Relaxed surfaces of MgBeSn2As4 (I-4)

Miller indices refer to the conventional cell with roughly a = 5.9 Å, c = 11.8 Å. A slab's termination, or an adsorbate's site, needn't be the most stable one. Unless it was free, the lattice is the bulk crystal's, which may come from another functional.

A (102) slab (20 As, 5 Be, 5 Mg and 10 Sn atoms), relaxed in r2SCAN+rVV10 with the first 8 atoms held:
40
Lattice="5.7868 0 0 0 16.478 0 0 0 22.9202" pbc="T T F"
As 1.283 4.274 11.279
Sn 2.893 2.197 11.449
Sn 2.893 6.317 11.449
As 1.58 8.568 11.408
Be 2.893 10.436 11.449
Mg 2.893 14.556 11.449
As 1.611 12.326 11.469
As 1.313 0.099 11.641
As 1.445 8.333 6.918
As 1.359 12.657 7.145
As 0.967 4.255 7.193
As 1.478 16.326 7.164
Mg 2.477 2.165 7.636
Sn 2.533 6.118 7.791
Sn 2.566 10.465 7.786
Be 2.506 14.503 7.828
As 4.195 14.579 9.241
Sn 0.069 0.134 9.277
As 4.469 2.364 9.301
Be 0.079 4.168 9.341
Mg 0.096 8.32 9.26
As 4.567 6.082 9.407
Sn 5.774 12.521 9.403
As 4.311 10.351 9.647
As 4.17 10.431 13.369
Be 0.022 0.193 13.516
As 4.544 2.07 13.515
As 4.555 14.767 13.455
Mg 0.112 4.312 13.647
Sn 0.046 8.383 13.581
Sn 0.018 12.444 13.555
As 4.229 6.291 13.682
Sn 2.55 2.383 15.131
Be 2.49 6.42 15.085
Sn 2.553 14.677 15.063
Mg 2.515 10.281 15.343
As 1.103 0.258 15.608
As 1.248 8.111 15.833
As 1.527 4.55 15.867
As 1.291 12.57 15.856

A (121) slab (20 As, 5 Be, 5 Mg and 10 Sn atoms), relaxed in r2SCAN+rVV10 with the first 15 atoms held:
40
Lattice="7.1511 0 0 -0.1268 10.8672 0 0 0 26.8183" pbc="T T F"
Mg 2.341 4.65 11.445
As 4.79 5.433 11.354
As 3.513 9.531 11.693
Sn 1.107 8.529 12.077
As 2.473 2.199 12.214
Sn 0 1.541 12.709
As 0.931 6.086 13.046
Be 5.917 5.42 13.34
As -0.02 10.082 13.881
Mg 4.683 9.299 13.972
As 5.981 3.313 14.22
Sn 3.576 2.311 14.604
As 4.815 6.848 14.741
Sn 2.341 6.19 15.236
As 3.272 10.736 15.573
As 4.427 4.808 7.38
As 3.461 7.038 7.877
Sn 2.615 3.101 8.16
As 2.874 0.63 8.486
Be 1.455 6.802 8.827
As 0.942 4.73 9.147
Mg 0.477 0.099 9.194
Sn 5.707 3.857 9.587
As 0.09 8.409 9.614
Sn 4.699 7.708 10.117
As 5.724 1.357 10.434
Be 3.51 0.758 10.743
Be 1.128 10.121 15.85
As 2.414 3.851 16.415
Mg 7.009 3.159 16.628
As 1.022 7.958 16.663
Sn 5.809 6.832 17.208
As 0.167 0.605 17.254
Sn 4.813 0.038 17.806
Be 4.039 3.584 17.985
As 5.895 4.6 18.504
Mg 2.619 8.037 18.581
As 4.997 8.578 19.047
As 3.756 1.828 19.373
Sn 1.09 1.713 19.483

A (211) slab (20 As, 5 Be, 5 Mg and 10 Sn atoms), relaxed in r2SCAN+rVV10 with the first 15 atoms held:
40
Lattice="7.1511 0 0 0.1268 10.8672 0 0 0 26.7481" pbc="T T F"
As 2.361 2.193 11.432
Sn 3.702 8.556 11.583
As 1.297 9.542 12.007
Sn 2.468 4.677 12.214
As 7.146 5.493 12.319
Be 1.234 0.798 12.846
As 6.22 1.48 13.1
Mg 0.127 7.786 13.478
As 4.829 8.41 13.959
Sn 6.044 3.907 14.11
As 3.638 4.892 14.534
Sn 4.81 0.027 14.741
As 2.336 0.843 14.846
Be 3.702 7.015 15.373
As 1.537 7.698 15.627
Sn 5.166 4.173 7.03
As 2.571 3.754 7.114
As 1.369 10.848 7.843
Mg 2.144 5.843 8.565
As 6.941 6.798 8.661
Be 3.261 10.404 8.682
Sn 1.336 2.41 8.994
As 6.055 3.344 9.376
Sn 0.251 9.16 9.571
As 4.948 10.161 9.937
Be 6.14 5.45 10.28
As 3.893 6.14 10.521
Mg 4.828 1.701 10.908
Mg 2.607 3.088 16.144
As 0.098 3.751 16.504
Sn 1.346 10.071 16.71
As 5.915 0.316 17.137
Sn 0.225 6.247 17.277
As 4.973 7.21 17.312
Be 5.671 2.57 17.474
Mg 4.448 9.507 18.342
As 3.792 2.964 18.555
Sn 3.563 5.481 18.562
As 2.006 9.363 19.239
As 1.551 6.958 19.518

A (103) slab (32 As, 8 Be, 8 Mg and 16 Sn atoms), relaxed in r2SCAN+rVV10 with the first 22 atoms held:
64
Lattice="10.8679 0 0 3.0813 11.1559 0 0 0 27.2786" pbc="T T F"
As 4.56 0.071 11.6
As 6.101 5.649 11.6
Mg 7.87 3.83 12.019
Mg 9.411 9.408 12.019
As 10.164 4.835 12.605
As 11.705 10.413 12.605
Sn 0.895 2.754 12.829
Sn 2.436 8.332 12.829
As 3.32 3.756 13.071
As 4.86 9.334 13.071
Sn 4.789 1.679 13.639
Sn 6.329 7.257 13.639
As 7.274 2.355 14.041
As 8.815 7.933 14.041
Be 8.682 0.604 14.449
Be 10.223 6.182 14.449
As 10.806 1.348 14.84
As 12.347 6.926 14.84
Mg 3.248 5.106 15.259
Mg 4.789 10.684 15.259
As 4.002 0.534 15.845
As 5.542 6.112 15.845
As 8.739 11.14 7.55
Sn 3.088 0.049 7.932
As 6.381 4.942 7.9
As 10.558 4.448 8.149
As 12.162 10.091 8.136
Be 10.035 9.582 8.521
Be 8.382 3.943 8.565
Mg 1.685 2.817 8.691
Mg 2.931 8.388 8.989
As 4.38 3.864 9.152
As 5.386 9.134 9.322
Sn 6.926 6.99 9.514
Sn 5.573 1.562 9.636
As 9.358 7.947 9.851
As 8.014 2.341 9.977
Sn 9.501 0.258 10.29
Sn 10.905 5.859 10.265
As 1.104 1.144 10.74
As 2.533 6.597 10.795
Be 4.036 4.894 11.181
Be 5.508 10.491 11.196
Sn 7.064 4.019 16.047
Sn 8.689 9.593 16.036
As 9.476 5.046 16.363
As 11.079 10.685 16.413
Sn 10.83 2.899 16.915
Sn 12.571 8.535 16.903
As 2.493 3.484 17.151
As 4.273 9.041 17.324
Be 4.034 1.946 17.677
Be 5.762 7.238 17.746
As 7.781 8.293 18.229
As 5.952 3.134 18.272
Mg 9.808 6.655 18.331
Mg 7.776 1.059 18.565
Sn 2.91 5.426 18.762
Sn 4.22 11.103 18.884
As 10.209 1.788 19.238
As 5.422 5.367 19.344
As 12.122 7.366 19.267
Sn 8.362 10.608 19.35
As 3.286 1.029 19.763

A (103) slab (16 As, 4 Be, 4 Mg and 8 Sn atoms), relaxed in r2SCAN+rVV10 with the first 12 atoms held:
32
Lattice="5.7868 0 0 -2.8934 10.4757 0 0 0 26.8768" pbc="T T F"
As 1.611 3.491 11.199
Mg 2.893 5.681 11.618
As 1.313 7.624 12.203
Sn 2.893 9.72 12.428
As 4.176 1.314 12.669
Sn 0 3.283 13.237
As -1.313 5.499 13.639
Be 0 7.322 14.047
As -1.283 9.172 14.438
Mg 2.893 0.886 14.857
As 1.313 2.829 15.443
Sn 2.893 4.925 15.667
As 2.229 3.872 7.505
As 1.594 8.008 7.8
Be 2.671 6.045 8.214
Mg 2.39 10.363 8.505
As 3.836 2.264 8.765
Sn 0.103 3.909 9.138
As -1.391 6.031 9.527
Sn 0.087 8.121 9.892
As -1.381 10.338 10.297
Be 2.874 1.691 10.785
As 1.257 6.968 15.956
Sn 2.957 8.87 16.517
As 4.548 0.669 16.855
Be -0.026 2.541 17.311
As 4.379 4.328 17.788
Mg -0.084 6.567 18.12
Sn 2.572 0.293 18.468
As -1.608 8.557 18.848
Sn 2.065 4.483 19.037
As 1.033 2.129 19.376

A (233) slab (28 As, 7 Be, 7 Mg and 14 Sn atoms), relaxed in r2SCAN+rVV10 with the first 20 atoms held:
56
Lattice="10.8679 0 0 4.7888 12.1709 0 0 0 24.4686" pbc="T T F"
Be 5.517 4.931 10.501
As 4.877 7.118 10.664
Mg 1.624 3.637 10.872
Sn 8.599 2.343 11.243
As 11.738 6.06 11.293
As 7.625 4.787 11.37
Sn 4.705 1.049 11.614
As 4.076 3.579 11.646
Be 5.601 11.926 11.985
As 11.039 1.941 12.149
Mg 12.575 10.632 12.357
Sn 8.682 9.338 12.728
As 7.032 0.884 12.777
As 7.708 11.782 12.854
Sn 4.789 8.044 13.099
As 4.16 10.573 13.131
Be 11.763 6.75 13.47
As 11.123 8.936 13.633
Mg 7.87 5.456 13.841
Sn 3.977 4.162 14.213
As 12.365 6.543 7.376
As 10.146 5.466 7.652
Sn 3.112 4.541 7.822
Sn 2.46 0.097 7.946
Be 10.413 3.318 8.224
As 5.591 4.787 8.154
Sn 14.247 11.459 8.227
Mg 6.164 2.308 8.399
As 1.584 2.594 8.384
As 8.709 1.859 8.668
As 4.883 0.168 9.14
Be 10.381 10.27 9.546
Mg 6.312 8.977 9.691
Sn 13.218 7.519 9.776
As 12.533 10.061 9.782
As 5.524 11.362 9.776
Sn 9.471 6.19 10.077
As 8.829 8.76 10.121
As 7.126 7.89 14.248
As 3.022 6.611 14.33
As 10.295 5.429 14.508
Sn 11.082 2.936 14.642
As 5.931 0.793 15.052
Mg 3.172 0.523 15.307
Be 7.372 2.383 15.502
As 6.266 4.273 15.514
Sn 14.999 11.416 15.696
As 2.465 2.94 15.903
Be 7.416 9.343 15.893
Sn 11.168 10.404 15.888
As 9.38 1.724 16.133
Sn 10.818 7.104 16.461
Mg 13.621 7.797 16.568
As 6.478 11.084 16.728
As 9.224 9.086 17.159
As 13.345 10.205 17.33

A (110) slab (12 As, 3 Be, 3 Mg and 6 Sn atoms), relaxed in r2SCAN+rVV10 with the first 8 atoms held:
24
Lattice="7.1511 0 0 -2.4682 6.7116 0 0 0 24.7817" pbc="T T F"
Be 3.576 0 11.274
As 3.511 2.283 11.252
Sn -1.234 3.356 11.274
As -1.058 5.984 11.296
As 2.234 5.952 13.109
Mg 0 0 13.32
Sn 2.341 3.356 13.32
As -0.132 2.56 13.53
As 3.679 2.58 6.794
As -1.421 5.661 7.033
Sn 3.3 0.217 7.628
Be 5.544 3.443 7.683
As -0.07 2.606 9.04
Mg 2.454 3.253 9.042
Sn 4.661 6.702 9.203
As 2.231 5.797 9.504
Sn 3.569 0.005 15.365
As 3.763 2.629 15.402
Be -1.185 3.301 15.427
As -1.297 5.616 15.419
Sn 6.84 0.299 17.008
Mg 2.032 3.522 17.065
As -0.353 2.748 17.488
As 2.102 6.029 17.681

A (112) slab (16 As, 4 Be, 4 Mg and 8 Sn atoms), relaxed in r2SCAN+rVV10 with the first 16 atoms held:
32
Lattice="7.1511 0 0 0 8.1838 0 0 0 25.46" pbc="T T F"
As 1.298 6.16 10.516
As 4.917 0.21 10.829
As 4.942 3.882 10.793
As 1.058 2.024 10.861
Mg 2.468 0 11.588
Be 6.044 2.046 11.588
Sn 2.468 4.092 11.588
Sn 6.044 6.138 11.588
As 6.108 2.068 13.872
As 2.6 7.974 14.149
As 2.575 4.302 14.184
As 5.867 6.116 14.216
Sn 0.127 0 14.944
Sn 3.702 2.046 14.944
Mg 0.127 4.092 14.944
Be 3.702 6.138 14.944
As 2.617 1.72 6.866
As 6.347 7.94 7.179
Mg 3.581 3.809 7.92
As 2.303 6.053 8.232
Be 0.073 6.172 8.195
Sn 4.003 0.006 8.314
Sn 0.426 1.859 8.307
As 6.065 4.143 8.361
As 3.914 5.973 17.135
As 0.291 3.98 17.516
As 0.361 0.143 17.55
As 3.624 2.095 17.553
Be 1.41 2.121 17.666
Mg 4.981 8.151 17.803
Sn 1.626 6.099 18.515
Sn 5.016 4.104 18.685

A (116) slab (48 As, 12 Be, 12 Mg and 24 Sn atoms), relaxed in r2SCAN+rVV10 with the first 38 atoms held:
96
Lattice="8.1838 0 0 0 27.2093 0 0 0 24.9223" pbc="T T F"
As 6.16 5.352 10.595
As 6.16 18.957 10.595
As 3.882 12.417 10.707
As 0.21 12.456 10.688
As 3.882 26.022 10.707
As 0.21 26.061 10.688
Mg 0 6.22 11.924
Sn 4.092 6.22 11.924
Be 2.046 13.023 11.924
Sn 6.138 13.023 11.924
Mg 0 19.825 11.924
Sn 4.092 19.825 11.924
Be 2.046 26.627 11.924
Sn 6.138 26.627 11.924
As 6.116 2.04 12.177
As 6.116 15.644 12.177
As 2.068 1.66 12.359
As 2.068 15.265 12.359
As 7.974 8.725 12.471
As 4.302 8.764 12.452
As 7.974 22.33 12.471
As 4.302 22.369 12.452
Sn 0 2.528 13.687
Mg 4.092 2.528 13.687
Sn 2.046 9.33 13.687
Be 6.138 9.33 13.687
Sn 0 16.133 13.687
Mg 4.092 16.133 13.687
Sn 2.046 22.935 13.687
Be 6.138 22.935 13.687
As 2.024 11.952 13.941
As 2.024 25.557 13.941
As 6.16 11.573 14.122
As 6.16 25.177 14.122
As 3.882 5.033 14.234
As 0.21 5.072 14.216
As 3.882 18.637 14.234
As 0.21 18.677 14.216
As 3.961 5.024 7.345
As 0.087 5.127 7.378
Be 2.048 6.054 8.16
Sn 6.097 6.47 8.282
As 6.17 9.152 8.387
As 2.082 22.832 8.545
As 7.968 16.623 8.609
As 6.193 22.991 8.577
Sn 4.721 0.455 8.726
As 4.172 16.421 8.733
As 8.005 3.15 8.801
Sn 4.893 14.006 8.847
Mg 7.772 14.134 8.835
Sn 5.182 20.647 8.762
Mg 7.644 0.58 8.904
As 4.099 3.128 8.964
As 2.128 8.311 9.013
Be 2.569 20.822 9.04
Sn 8.172 9.699 10.024
Mg 4.181 9.76 10.013
Sn 1.928 16.66 10.048
Mg 4.069 23.488 10.035
Be 6.171 16.702 10.057
Sn 0.088 23.395 10.068
Be 6.117 3.21 10.164
Sn 1.905 3.398 10.37
As 1.998 6.202 10.412
As 2.006 19.291 10.479
Mg 8.16 12.569 15.375
Be 2.121 5.611 15.476
Sn 6.112 5.632 15.473
Be 2.096 19.07 15.459
Sn 6.109 19.18 15.497
Sn 4.028 25.849 15.518
Sn 4.057 12.1 15.615
Mg 0.035 26.045 15.55
As 6.158 8.261 15.771
As 6.123 21.873 15.762
As 2.172 21.314 15.865
As 4.264 1.214 15.974
As 2.008 7.921 15.997
As 4.234 14.705 16.008
As 7.893 1.449 16.094
As 7.888 15.058 16.121
Sn 0.052 9.593 16.508
Mg 4.027 9.398 16.557
Be 5.928 2.435 16.681
Be 5.891 15.937 16.7
Sn 0.192 22.654 16.757
Sn 2.11 2.349 16.9
Mg 4.016 22.645 17.029
Sn 2.117 15.805 17.091
As 2.881 18.235 17.528
As 2.896 4.707 17.551
As 5.371 4.354 17.658
As 5.36 17.877 17.654
As 0.851 24.871 17.847
As 3.283 24.939 17.913

A (116) slab (48 As, 12 Be, 12 Mg and 24 Sn atoms), relaxed in r2SCAN+rVV10 with the first 38 atoms held:
96
Lattice="8.1838 0 0 0 27.2093 0 0 0 24.9223" pbc="T T F"
As 6.16 5.352 10.595
As 6.16 18.957 10.595
As 3.882 12.417 10.707
As 0.21 12.456 10.688
As 3.882 26.022 10.707
As 0.21 26.061 10.688
Mg 0 6.22 11.924
Sn 4.092 6.22 11.924
Be 2.046 13.023 11.924
Sn 6.138 13.023 11.924
Mg 0 19.825 11.924
Sn 4.092 19.825 11.924
Be 2.046 26.627 11.924
Sn 6.138 26.627 11.924
As 6.116 2.04 12.177
As 6.116 15.644 12.177
As 2.068 1.66 12.359
As 2.068 15.265 12.359
As 7.974 8.725 12.471
As 4.302 8.764 12.452
As 7.974 22.33 12.471
As 4.302 22.369 12.452
Sn 0 2.528 13.687
Mg 4.092 2.528 13.687
Sn 2.046 9.33 13.687
Be 6.138 9.33 13.687
Sn 0 16.133 13.687
Mg 4.092 16.133 13.687
Sn 2.046 22.935 13.687
Be 6.138 22.935 13.687
As 2.024 11.952 13.941
As 2.024 25.557 13.941
As 6.16 11.573 14.122
As 6.16 25.177 14.122
As 3.882 5.033 14.234
As 0.21 5.072 14.216
As 3.882 18.637 14.234
As 0.21 18.677 14.216
As 3.968 4.955 7.349
As 0.072 5.058 7.377
Be 2.038 5.975 8.141
Sn 6.092 6.431 8.271
As 6.172 9.126 8.374
Sn 4.518 0.23 8.459
As 2.079 22.825 8.547
As 7.969 16.613 8.606
As 6.188 23.003 8.588
As 4.176 16.418 8.737
As 7.983 3.087 8.811
Sn 4.896 14.004 8.846
Mg 7.775 14.125 8.827
Sn 5.179 20.661 8.763
Mg 7.454 0.491 8.857
As 4.181 3.032 8.921
As 2.134 8.192 9.036
Be 2.568 20.817 9.038
Mg 4.184 9.733 10.005
Sn 8.173 9.67 10.014
Sn 1.928 16.662 10.045
Mg 4.056 23.506 10.045
Be 6.174 16.711 10.051
Sn 0.089 23.408 10.074
Be 6.111 3.221 10.192
Sn 1.957 3.275 10.261
As 1.997 6.094 10.429
As 2.005 19.288 10.482
Mg 8.165 12.549 15.384
Be 2.123 5.611 15.478
Sn 6.111 5.622 15.473
Be 2.099 19.084 15.462
Sn 6.107 19.184 15.495
Sn 4.029 25.844 15.516
Sn 4.054 12.088 15.615
Mg 0.034 26.033 15.551
As 6.156 8.254 15.768
As 6.123 21.869 15.767
As 2.172 21.322 15.872
As 4.262 1.213 15.98
As 2.007 7.918 15.998
As 4.235 14.7 16.003
As 7.889 1.442 16.098
As 7.896 15.045 16.13
Sn 0.048 9.585 16.503
Mg 4.029 9.385 16.564
Be 5.926 2.436 16.692
Be 5.893 15.939 16.714
Sn 0.189 22.653 16.771
Sn 2.11 2.364 16.876
Sn 2.122 15.846 17.022
Mg 4.018 22.649 17.035
As 2.887 18.244 17.547
As 2.897 4.709 17.559
As 5.373 4.357 17.667
As 5.363 17.882 17.664
As 0.854 24.872 17.854
As 3.285 24.942 17.918

A (114) slab (20 As, 5 Be, 5 Mg and 10 Sn atoms), relaxed in r2SCAN+rVV10 with the first 16 atoms held:
40
Lattice="8.1838 0 0 4.0919 10.0682 0 0 0 25.3549" pbc="T T F"
Sn 4.092 6.832 10.945
Mg 8.184 6.832 10.945
As 4.302 9.429 11.019
As 7.974 9.394 11.044
As 6.116 2.761 11.927
Be 2.046 0.135 12.136
Sn 6.138 0.135 12.136
As 2.068 2.419 12.172
Mg 4.092 3.506 13.328
Sn 8.184 3.506 13.328
As 3.882 6.068 13.428
As 8.394 6.103 13.403
As 6.116 9.503 14.31
Sn 6.138 6.877 14.52
Be 10.23 6.877 14.52
As 10.252 9.161 14.555
As 5.912 9.823 7.146
As 10.064 9.276 7.15
Sn 4.902 7.532 7.586
Be 10.567 7.376 7.933
As 3.81 2.793 8.237
Sn 3.989 0.145 8.534
Mg 7.826 0.255 8.615
Be 5.468 3.937 9.2
As 6.093 6.03 9.521
As 7.251 2.687 9.619
As 10.159 6.047 9.623
Sn 1.782 3.409 9.769
Sn 4.042 0.106 15.777
Mg 8.217 0.151 15.788
As 4.188 2.715 15.782
As 8.09 2.74 15.833
Be 6.111 3.567 16.298
As 10.243 6.138 16.688
As 6.255 5.703 16.92
Sn 2.074 3.458 17.359
Sn 4.237 7.187 17.54
Mg 8.165 7.254 17.683
As 4.967 9.511 18.286
As 7.402 9.611 18.302

A (102) slab (40 As, 10 Be, 10 Mg and 20 Sn atoms), relaxed in r2SCAN+rVV10 with the first 32 atoms held:
80
Lattice="11.5736 0 0 0 16.478 0 0 0 24.6178" pbc="T T F"
As 4.176 2.132 10.917
As 9.963 2.132 10.917
As 4.473 6.426 11.046
As 10.26 6.426 11.046
Sn 0 0.055 11.087
Sn 5.787 0.055 11.087
Sn 0 4.175 11.087
Sn 5.787 4.175 11.087
Be 0 8.294 11.087
Be 5.787 8.294 11.087
As 4.504 10.184 11.107
As 10.291 10.184 11.107
Mg 0 12.414 11.087
Mg 5.787 12.414 11.087
As 4.207 14.434 11.279
As 9.994 14.434 11.279
As 1.283 8.339 12.977
As 7.069 8.339 12.977
Mg 2.893 2.142 13.147
Mg 8.68 2.142 13.147
Sn 2.893 6.262 13.147
Sn 8.68 6.262 13.147
Sn 2.893 10.381 13.147
Sn 8.68 10.381 13.147
As 1.58 12.632 13.105
As 7.367 12.632 13.105
Be 2.893 14.501 13.147
Be 8.68 14.501 13.147
As 1.611 16.391 13.166
As 7.398 16.391 13.166
As 1.313 4.163 13.339
As 7.1 4.163 13.339
As 1.121 2.217 7.517
As 7.08 12.389 8.654
As 1.37 12.48 8.723
As 1.436 0.226 8.83
As 7.104 0.287 8.8
As 7.188 3.949 8.937
As 6.699 8.312 8.93
As 0.881 8.369 8.925
Sn 3.16 14.435 8.869
As 1.681 3.994 9.045
Mg 2.58 6.507 9.29
Be 2.649 2.028 9.414
Mg 8.217 6.248 9.421
Sn 8.249 14.53 9.413
Be 8.242 2.124 9.521
Sn 8.235 10.205 9.498
Sn 2.423 10.296 9.501
As 4.198 14.588 15.048
As 10.026 14.561 14.992
Sn 5.783 0.185 15.228
As 10.421 2.245 15.169
As 4.431 2.412 15.186
Be 0.015 4.204 15.244
Be 5.768 4.236 15.201
As 4.528 6.144 15.212
As 10.32 6.092 15.209
Sn 11.562 12.44 15.247
Mg 0.108 8.336 15.335
Mg 5.88 8.384 15.349
Sn 5.807 12.483 15.291
As 10.011 10.317 15.371
As 4.212 10.378 15.394
Sn 0.26 16.448 15.452
Sn 8.382 2.274 16.732
Sn 2.486 6.365 16.818
Sn 8.32 6.43 16.814
Be 2.456 10.506 16.782
Be 8.266 10.456 16.762
Mg 2.331 14.385 16.79
Mg 8.315 14.412 16.923
Sn 2.702 1.988 17.175
As 1.142 4.2 17.242
As 6.887 4.306 17.281
As 7.09 0.187 17.52
As 1.525 8.591 17.534
As 1.207 12.223 17.516
As 7.11 12.214 17.481
As 7.305 8.6 17.56

A (113) slab (32 As, 8 Be, 8 Mg and 16 Sn atoms), relaxed in r2SCAN+rVV10 with the first 24 atoms held:
64
Lattice="8.1838 0 0 4.0919 16.9785 0 0 0 25.4965" pbc="T T F"
As 4.302 10.685 10.978
As 7.974 10.653 11.009
Sn 4.092 8.103 11.269
Mg 8.184 8.103 11.269
As 10.208 14.178 11.4
As 6.16 13.874 11.691
Be 6.138 11.608 11.976
Sn 10.23 11.608 11.976
As 0.21 0.716 12.392
As 3.882 0.685 12.422
Sn 4.092 15.113 12.683
Mg 8.184 15.113 12.683
As 6.116 4.21 12.814
As 2.068 3.906 13.104
Be 2.046 1.639 13.39
Sn 6.138 1.639 13.39
As 3.882 7.695 13.835
As 8.394 7.726 13.805
Mg 4.092 5.144 14.096
Sn 8.184 5.144 14.096
As 6.116 11.22 14.227
As 10.252 10.916 14.517
Sn 6.138 8.649 14.803
Be 10.23 8.649 14.803
As 5.838 10.656 7.08
As 9.976 10.185 7.191
Sn 4.843 8.473 7.862
As 7.694 13.881 7.855
Be 2.335 8.392 8.175
As 1.31 0.313 8.43
Sn 7.972 11.265 8.437
Mg 3.67 11.398 8.492
As 3.531 4.027 8.999
As 11.195 13.976 9.101
Be 9.161 14.968 9.089
Sn 5.669 14.78 9.271
Sn 3.326 1.5 9.429
Be 5.404 5.024 9.868
As 6.07 7.131 9.907
As 5.279 0.025 9.999
Mg 7.626 1.22 10.011
As 1.96 7.255 10.028
As 7.158 3.823 10.515
Sn 1.613 4.713 10.642
As 3.979 14.671 15.248
As 8.341 14.678 15.228
As 2.552 1.057 15.428
Mg 4.126 12.122 15.6
Sn 8.15 12.103 15.577
Be 10.256 15.703 15.614
As 6.266 0.935 15.923
Mg 8.517 2.121 16.175
As 4.354 4.543 16.561
Sn 6.171 15.643 16.569
As 8.211 4.647 16.672
Be 6.207 5.557 16.969
As 2.126 8.176 17.039
Sn 4.209 1.96 17.326
As 6.338 7.77 17.316
Sn 4.309 9.319 17.74
Mg 8.231 9.44 17.849
Sn 2.276 5.59 17.97
As 5.012 11.726 18.162
As 7.443 11.852 18.155
